Relaxed structures: amorphous Ge64Zr21Ti9Bi6 oxide

A learned potential made each cell by melting and quenching, and DFT then relaxed it at 0 K.

A cell of the glass, with its volume free (Bi2Ge22O67Ti3Zr7), relaxed in r2SCAN+rVV10:
101
Lattice="11.3195 0 0 0 11.3195 0 0 0 11.3195" pbc="T T T"
O 0.891 7.173 0.037
Ti 4.177 0.275 0.078
O 7.647 0.476 0.209
O 9.581 8.487 0.237
O 6.789 7.684 0.468
Ge 6.724 1.902 0.712
Zr 0.149 8.871 0.705
Zr 9.157 3.876 0.851
O 10.427 11.22 0.909
O 5.082 1.523 1.134
Ge 8.234 8.144 1.299
O 3.852 10.279 1.27
O 2.646 3.042 1.679
O 10.977 4.149 1.674
O 7.709 2.625 1.952
O 3.654 5.632 2.142
O 1.704 8.857 2.219
O 7.972 9.71 2.164
Ge 9.373 10.809 2.287
O 8.896 6.996 2.427
O 4.802 8.072 2.542
Ge 3.434 9.144 2.497
O 6.556 5.687 2.651
O 10.63 9.597 2.772
Ge 2.81 4.271 2.878
O 8.925 4.425 2.98
Ge 5.003 6.372 2.972
Ge 11 4.432 3.412
O 8.936 0.657 3.484
Ge 8.066 5.932 3.625
O 1.405 4.778 3.722
O 4.24 0.616 3.83
Zr 8.39 2.623 4.065
O 3.95 3.66 4.054
Zr 0.874 9.644 4.109
O 3.066 9.62 4.2
Ge 4.731 2.171 4.348
O 10.47 5.878 4.344
O 10.538 2.95 4.352
O 6.413 2.501 4.591
O 4.77 6.181 4.699
O 0.453 0.044 4.839
O 7.727 7.227 4.899
O 7.904 4.797 5.145
Bi 7.681 9.542 5.056
O 0.319 8.287 5.363
O 5.587 8.869 5.384
Zr 4.481 10.682 5.468
O 6.363 11.308 5.727
O 1.774 2.516 5.774
Ge 11.091 6.686 5.784
O 8.526 2.063 6.018
Ge 5.254 7.218 5.994
Bi 11.195 1.657 6.051
O 4.425 1.839 6.176
O 1.118 5.853 6.519
Ge 8.043 5.972 6.481
O 9.634 6.788 6.746
Zr 6.727 1.822 6.85
Ge 3.063 2.818 6.886
O 3.74 7.331 6.883
O 3.543 4.495 6.963
O 6.498 6.721 7.137
O 8.153 9.417 7.077
Ge 2.674 5.986 7.314
O 3.933 10.397 7.302
O 8.364 4.875 7.918
O 1.11 11.252 7.945
O 5.832 3.184 8.112
O 10.614 8.941 8.107
O 7.24 0.791 8.391
O 2.033 8.613 8.396
O 2.692 2.22 8.48
Ti 8.895 9.163 8.631
Ge 3.543 9.467 8.709
Ge 0.704 9.694 8.693
O 2.486 6.053 9.038
O 10.934 5.785 9.085
O 8.411 7.371 9.128
Ge 9.196 5.754 9.188
Ge 1.906 0.881 9.323
O 4.674 8.445 9.473
O 9.255 11.014 9.598
Ge 5.736 3.915 9.679
O 6.063 5.612 9.723
O 7.275 9.482 9.664
O 2.989 10.78 9.82
Zr 6.384 7.522 9.868
Ge 7.246 11.226 9.882
O 0.348 1.407 9.961
Ti 1.08 5.841 10.137
O 5.458 0.054 10.218
O 0.523 9.948 10.423
O 4.229 3.88 10.59
Ge 10.212 0.762 10.668
O 6.898 3.148 10.796
O 1.406 4.177 10.777
O 8.894 5.297 10.841
O 2.739 1.509 10.926
O 9.551 2.32 11.076
Ge 2.778 3.25 11.267

A cell of the glass, with its volume free (Bi2Ge21O65Ti3Zr7), relaxed in r2SCAN+rVV10:
98
Lattice="11.3072 0 0 0 11.3072 0 0 0 11.3072" pbc="T T T"
Ge 6.959 3.017 0.131
O 1.271 5.856 0.111
Ge 10.575 9.619 0.062
O 8.593 2.39 0.171
O 0.821 8.731 0.26
O 9.307 8.489 0.421
O 3.918 1.365 0.617
Ge 9.788 3.575 0.573
Bi 3.397 10.244 0.923
Ge 7.643 8.536 1.023
O 4.12 5.978 1.098
O 10.681 11.07 1.052
O 8.866 4.828 1.353
O 10.95 2.921 1.702
O 4.563 8.651 1.713
O 7.442 10.105 1.741
O 6.307 2.813 1.773
Ge 4.87 1.897 1.989
O 1.717 0.827 2.386
Ge 3.96 7.145 2.37
O 7.716 7.398 2.439
O 5.121 0.212 2.498
O 10.774 6.985 2.513
Ge 0.148 0.042 2.582
Zr 9.187 5.912 2.914
O 2.324 7.468 2.928
O 3.789 2.824 2.988
Ge 6.547 10.657 3.142
O 0.282 9.79 3.379
Ge 10.862 2.882 3.455
Ti 0.667 7.913 3.461
Ge 2.395 1.967 3.607
O 10.576 1.116 3.72
O 4.958 6.609 3.705
O 7.801 0.375 3.851
O 1.187 3.147 4.032
O 9.879 4.185 4.036
O 6.004 9.314 4.057
Zr 6.6 7.457 4.281
O 8.041 5.876 4.602
O 2.993 0.882 4.796
O 0.199 7.458 5.093
Ge 7.359 1.267 5.348
O 7.588 2.957 5.295
O 8.373 8.71 5.33
O 5.753 0.535 5.405
Bi 9.873 10.288 5.415
Ge 4.211 1.099 6.058
Zr 8.758 4.488 6.068
O 8.534 0.435 6.432
O 6.473 7.233 6.386
O 9.919 2.739 6.621
O 4.624 2.643 6.682
O 10.924 4.944 6.673
O 1.888 2.975 6.785
Ge 8.127 7.924 6.896
O 4.367 5.339 7.033
O 9.198 6.577 7.045
Zr 0.058 6.867 7.066
O 2.091 7.198 7.126
O 10.577 8.888 7.115
O 3.38 0.031 7.157
O 10.876 0.036 7.275
O 7.242 4.757 7.383
Ti 0.354 3.399 7.508
Ge 5.928 5.888 7.467
Ge 9.72 1.38 7.775
Zr 3.475 3.747 7.9
O 4.348 9.085 8.143
O 7.713 8.949 8.188
Ge 2.849 8.226 8.263
Ge 0.049 9.95 8.306
O 1.779 9.689 8.474
O 5.67 11.275 8.536
O 11.077 2.139 8.723
O 8.328 1.465 8.829
O 1.446 4.464 8.785
Ti 3.771 11.108 8.883
O 5.779 6.841 8.967
O 3.615 1.921 9.089
O 0.132 7.367 9.137
Zr 6.106 9.034 9.425
Ge 6.998 0.593 9.553
O 4.062 4.557 9.72
O 10.46 10.268 9.754
O 2.878 7.531 9.928
O 2.302 0.152 10.285
O 7.346 10.407 10.36
O 6.15 1.839 10.45
O 10.592 4.211 10.487
Ge 1.027 4.394 10.484
Ge 1.199 7.344 10.508
O 4.491 10.051 10.475
Ge 2.791 1.8 10.627
Zr 5.117 5.828 10.7
O 6.668 4.643 10.971
O 6.545 7.878 11.141
O 1.82 3.065 11.294

A cell of the glass, with its volume free (Bi2Ge21O65Ti3Zr7), relaxed in r2SCAN+rVV10:
98
Lattice="11.0882 0 0 0 11.0882 0 0 0 11.0882" pbc="T T T"
O 11.067 2.291 0.44
Ge 9.473 3.138 0.388
Zr 0.901 9.291 0.376
O 6.109 4.288 0.459
O 2.031 7.231 0.466
Ge 8.737 0.171 0.585
O 8.498 1.884 1.118
O 10.205 10.493 1.169
O 7.173 10.665 1.15
O 9.507 4.585 1.384
O 4.826 7.025 1.448
Ti 5.672 0.575 1.488
Ge 3.248 6.281 1.462
O 7.373 7.68 1.57
O 2.397 1.661 1.941
Ge 0.697 2.097 2.003
Ge 5.441 3.919 2.044
O 10.993 8.257 2.036
O 5.736 2.236 2.189
O 3.821 4.621 2.34
O 1.597 10.082 2.341
O 4.391 10.763 2.403
Ge 2.79 0.161 2.848
O 2.162 6.407 2.931
O 0.54 3.594 2.966
Ge 10.11 4.541 3.039
Zr 6.099 7.096 3.079
Ge 0.649 7.214 3.238
O 0.012 1.069 3.252
O 6.308 4.82 3.325
Zr 10.718 10.078 3.276
O 8.739 10.258 3.307
O 10.523 6.061 3.734
O 6.118 8.887 3.911
O 6.563 0.571 4.048
O 8.849 3.871 4.026
O 4.468 6.781 4.13
Ge 7.295 10.067 4.227
O 2.594 0.592 4.548
O 4.433 2.887 4.461
O 0.536 8.44 4.536
Zr 3.953 4.961 4.62
O 7.647 6.474 4.557
Ge 5.702 1.828 5.03
Ge 7.424 4.561 4.992
Zr 1.573 2.565 5.123
O 2.144 4.42 5.115
Bi 9.249 1.514 5.167
O 10.633 10.631 5.3
O 7.119 2.796 5.405
O 8.087 9.317 5.686
O 10.844 2.67 5.756
O 5.78 4.952 5.885
Ge 7.976 7.591 5.89
O 3.432 9.291 5.928
O 5.126 0.841 6.332
O 9.704 7.211 6.345
Zr 0.08 9.148 6.495
Zr 3.282 0.182 6.554
O 8.337 4.745 6.585
O 3.692 6.176 6.555
O 2.412 1.933 6.766
Ge 3.17 7.849 6.801
O 8.701 0.753 7.149
O 6.851 7.175 7.153
Ge 9.581 5.671 7.309
Ti 5.451 5.996 7.345
O 1.488 7.822 7.271
O 1.281 10.638 7.458
O 11.035 4.791 7.694
O 6.716 9.882 8.027
O 9.73 9.244 8.069
O 4.44 7.831 8.179
Ti 8.355 10.657 8.345
O 11.08 2.003 8.48
O 4.068 10.528 8.603
O 5.23 4.833 8.718
Ge 5.316 9.264 8.805
Ge 0.934 0.601 8.874
O 9.122 6.392 8.855
Ge 10.982 3.638 9.066
Ge 9.607 7.979 9.367
O 2.405 1.306 9.566
Bi 1.854 6.279 9.623
O 9.357 3.635 9.812
O 8.629 0.38 9.931
O 0.299 10.557 10.011
O 6.433 6.682 10.068
O 0.079 7.811 10.113
Ge 3.519 0.132 10.203
O 0.995 4.436 10.17
O 8.337 8.749 10.275
Ge 5.343 5.356 10.396
O 5.582 9.158 10.533
O 3.618 5.425 10.855
O 4.87 0.89 10.973
O 2.767 9.898 11.011
Ge 6.879 8.064 11.081

A cell of the glass, with its volume free (Bi2Ge22O67Ti3Zr7), relaxed in r2SCAN+rVV10:
101
Lattice="11.3163 0 0 0 11.3163 0 0 0 11.3163" pbc="T T T"
O 6.21 6.984 0.287
O 8.975 7.245 0.292
Ge 7.502 8.158 0.337
Ge 0.972 8.818 0.406
O 6.657 1.568 0.53
O 10.293 2.567 0.673
O 4.418 5.192 0.71
O 11.156 10.129 0.669
Ge 3.607 10.298 0.826
Zr 10.18 0.44 1.113
O 11.091 5.421 1.147
O 2.714 0.349 1.519
Ge 5.832 5.859 1.584
Ge 11.125 3.702 1.783
O 1.474 3.217 1.851
O 1.282 7.844 1.862
O 7.354 8.852 1.932
O 4.186 9.01 1.866
O 4.417 2.489 1.953
O 7.283 4.987 2.041
Ge 5.957 1.658 2.132
O 8.617 11.298 2.15
Ti 2.741 1.952 2.325
Ge 0.236 6.599 2.502
O 0.088 0.968 2.654
O 5.891 0.065 2.843
O 9.832 3.726 2.95
Ti 7.38 10.245 3.008
O 5.222 6.573 3.06
O 6.853 2.647 3.248
O 10.176 7.442 3.187
Ge 4.056 8.855 3.597
O 0.825 5.439 3.666
Zr 8.105 4.196 3.819
O 3.144 10.265 4.012
O 2.993 1.677 4.138
O 3.038 7.471 4.082
Ge 4.079 6.072 4.321
O 5.676 9.05 4.27
Ge 0 1.141 4.375
O 3.63 4.415 4.356
O 8.195 9.628 4.547
O 0.117 2.764 4.867
O 6.454 4.938 4.947
O 9.974 0.218 5.039
O 9.5 5.421 5.042
Ge 2.913 0.209 5.142
Zr 9.75 7.499 5.097
Bi 5.128 3.084 5.167
O 7.672 7.341 5.277
O 0.203 8.97 5.341
O 1.167 0.193 5.368
Zr 0.125 4.644 5.423
O 7.998 2.867 5.519
Ge 6.851 9.111 5.643
O 4.681 6.483 5.987
O 0.124 6.666 6.15
Ge 10.77 10.385 6.12
Ge 6.493 6.325 6.155
O 6.491 10.711 6.34
O 3.987 0.634 6.47
O 2.794 8.83 6.475
Ge 1.26 7.994 6.66
O 9.455 9.167 6.776
O 1.569 4.243 6.855
O 6.191 8.093 6.996
Ge 8.664 2.614 7.054
O 5.015 3.619 7.244
O 10.134 3.666 7.236
Ge 5.216 11.101 7.482
O 8.931 0.985 7.608
O 7.085 5.585 7.618
O 11.288 11.183 7.591
O 2.366 6.764 7.724
Zr 4.196 7.955 7.723
O 0.518 8.665 8.105
Ge 6.314 4.142 8.25
Ge 2.074 5.128 8.255
Ge 10.115 8.742 8.42
O 4.512 9.795 8.371
O 7.683 3.053 8.49
O 6.006 0.735 8.718
Ti 10.141 0.493 8.837
O 9.494 7.18 8.817
Ge 10.801 3.667 8.89
O 0.538 5.049 9.209
O 11.134 2.036 9.334
O 4.577 6.841 9.342
O 3.15 4.507 9.488
O 9.777 10.089 9.469
O 5.923 4.369 9.941
O 9.591 4.405 9.955
Ge 4.485 5.381 10.275
Zr 6.67 11.31 10.436
Zr 10.268 6.352 10.462
O 7.309 9.438 10.503
O 8.821 0.944 10.577
O 0.414 7.64 10.593
Bi 8.25 3.042 11.107
O 2.455 9.491 11.095
O 4.944 10.909 11.256

A cell of the glass, with its volume free (Bi2Ge21O65Ti3Zr7), relaxed in r2SCAN+rVV10:
98
Lattice="11.0503 0 0 0 11.0503 0 0 0 11.0503" pbc="T T T"
Zr 0.742 0.568 0.102
Zr 4.672 10.113 0.079
O 0.878 7.063 0.23
O 7.68 2.383 0.299
Ge 8.262 0.722 0.361
O 8.986 4.858 0.417
O 2.86 0.192 0.604
O 6.449 8.936 0.831
O 2.332 4.826 1.131
Bi 4.432 5.344 1.064
O 0.057 9.556 1.145
O 8.174 10.97 1.931
Ge 9.418 4.33 2.03
O 9.972 2.698 2.142
O 4.566 10.388 2.109
O 1.069 1.006 2.169
Ge 7.391 9.421 2.241
Ti 2.796 0.306 2.473
O 10.688 5.486 2.542
O 8.376 8.064 2.831
Ge 0.354 9.473 2.922
O 2.076 9.722 2.92
O 4.506 4.525 3.053
O 8.053 4.546 3.157
O 4.303 7.763 3.415
O 3.537 1.838 3.49
Ge 4.722 9.462 3.643
Zr 10.698 1.628 3.708
O 1.638 3.837 3.678
O 6.472 9.588 3.744
O 0.052 7.979 3.812
O 10.471 10.632 3.795
Ge 3.354 3.572 3.882
Ge 0.421 5.019 4.042
Ge 7.989 7.597 4.509
O 3.753 10.627 4.497
O 8.93 1.496 4.607
O 10.281 3.883 4.752
Ge 8.646 4.652 4.817
O 6.551 6.583 4.758
Ge 4.853 7.011 4.939
O 6.083 1.72 5.143
O 9.106 6.333 5.095
O 0.982 1.559 5.238
O 0.943 6.032 5.384
Zr 4.26 1.189 5.513
O 3.767 5.83 5.48
Ge 0.562 7.76 5.479
O 3.575 3.222 5.65
O 8.26 8.945 5.569
Ge 7.699 1.986 5.688
O 4.95 8.586 5.788
O 7.791 3.735 6.028
O 1.876 8.744 6.076
Zr 9.257 10.04 6.786
Ge 1.055 1.236 6.923
O 10.603 8.349 6.881
O 8.054 0.82 6.982
O 5.185 10.875 6.962
O 2.838 0.987 7.115
Bi 3.029 4.757 7.176
O 0.235 10.746 7.231
Ge 4.629 9.172 7.444
O 0.633 2.744 7.732
Ge 1.203 9.056 7.804
O 5.024 4.753 7.999
O 4.557 7.329 8.026
O 7.511 7.236 8.232
O 3.033 9.5 8.249
Zr 6.583 0.298 8.447
O 1.627 7.382 8.428
O 8.264 9.838 8.427
O 6.244 2.232 8.522
Ti 6.187 6.216 8.711
O 3.531 2.939 8.802
Ge 3.195 1.22 8.894
O 5.689 9.41 8.961
O 9.364 3.189 9.116
O 1.614 0.732 9.315
Ge 0.054 3.224 9.344
Ge 5.273 3.479 9.29
Ti 3.201 7.597 9.306
O 6.943 4.529 9.507
O 0.601 4.892 9.481
O 0.499 9.451 9.541
O 4.587 0.529 9.639
O 3.147 5.861 9.93
Zr 7.45 8.508 9.907
O 6.065 6.951 10.293
Ge 8.245 3.72 10.35
O 7.016 10.922 10.459
O 9.812 0.473 10.715
O 9.22 8.116 10.697
O 0.583 2.55 10.842
Ge 1.575 5.525 10.79
Ge 10.92 8.401 10.816
O 3.565 8.568 10.82
O 4.932 3.6 11.009

A cell of the glass, with its volume free (Bi2Ge21O65Ti3Zr7), relaxed in r2SCAN+rVV10:
98
Lattice="11.2182 0 0 0 11.2182 0 0 0 11.2182" pbc="T T T"
O 8.639 2.427 0.084
Ge 4.501 6.996 0.074
Ge 4.362 1.352 0.401
O 7.865 9.647 0.377
O 2.705 0.617 0.547
O 5.611 8.302 0.539
Ge 2.044 10.259 0.553
O 2.852 8.772 1.001
Ge 9.465 9.857 0.992
Ge 7.228 2.324 1.104
O 10.223 8.288 1.079
O 3.392 6.27 1.223
O 7.859 6.382 1.339
Ge 1.949 7.291 1.327
Zr 6.351 10.154 1.682
O 2.272 3.749 1.766
O 7.049 0.805 1.905
O 10.087 4.401 1.93
O 0.918 10.323 1.879
O 10.981 1.764 1.974
O 4.43 2.13 2.011
O 7.257 3.75 2.092
Ge 8.454 5.049 2.256
O 4.518 10.466 2.442
O 9.585 10.569 2.617
O 0.957 7.319 2.716
Ge 11.128 0.198 2.79
Ge 3.143 2.73 3.09
Ti 11.156 3.575 3.228
O 7 9.225 3.326
O 1.469 2.486 3.844
O 8.479 5.454 3.995
Ge 3.849 10.637 3.992
O 3.3 1.06 4.193
O 0.479 5.012 4.211
O 3.883 3.873 4.256
Ge 1.04 6.633 4.315
O 2.854 9.205 4.26
O 9.911 3.032 4.382
O 0.432 0.033 4.463
O 2.73 6.507 4.791
O 7.173 3.078 4.902
Ge 6.367 8.948 4.881
Ge 8.591 4.038 5.026
O 5.277 7.579 4.963
Ge 3.58 7.936 5.278
O 5.147 10.307 5.283
O 0.205 7.692 5.398
Ti 1.699 1.367 5.542
Bi 10.729 9.618 5.783
Ge 3.682 3.994 6.017
O 7.573 0.488 6.088
O 7.652 8.917 6.078
O 2.59 11.159 6.331
Zr 6.381 2.082 6.401
O 2.559 2.694 6.391
O 0.148 1.577 6.655
O 8.927 4.475 6.721
O 5.227 3.81 6.799
O 3.49 8.57 6.909
O 3.146 5.313 7.092
Ge 7.654 10.347 7.145
Ti 4.189 10.755 7.126
O 4.755 1.184 7.18
O 0.725 9.665 7.578
O 9.206 10.455 7.917
O 0.79 4.071 8.028
O 6.156 10.25 8.043
Ge 0.119 2.479 8.133
O 7.193 2.565 8.161
Ge 8.434 3.817 8.275
Ge 1.997 5.252 8.413
O 1.416 6.875 8.457
Zr 2.297 8.635 8.589
O 3.754 10.209 8.837
O 9.794 2.936 8.937
Zr 10.794 10.395 9.156
O 7.458 4.858 9.295
O 0.316 1.213 9.376
Bi 5.353 3.846 9.42
O 6.892 8.032 9.425
O 10.319 8.564 9.623
O 3.924 7.838 9.813
Zr 5.469 9.389 9.805
O 2.851 4.922 9.956
O 1.414 9.792 10.177
O 9.501 6.104 10.348
O 3.55 2.597 10.529
Zr 7.536 6.569 10.565
O 5.568 5.68 10.774
Ge 10.583 7.347 10.836
O 0.65 3.438 10.867
O 5.924 2.389 11.089
O 5.244 11.029 11.139
O 10.221 11.083 11.115
Zr 10.513 2.016 11.152
Ge 2.317 3.705 11.211
O 0.994 6.78 11.165
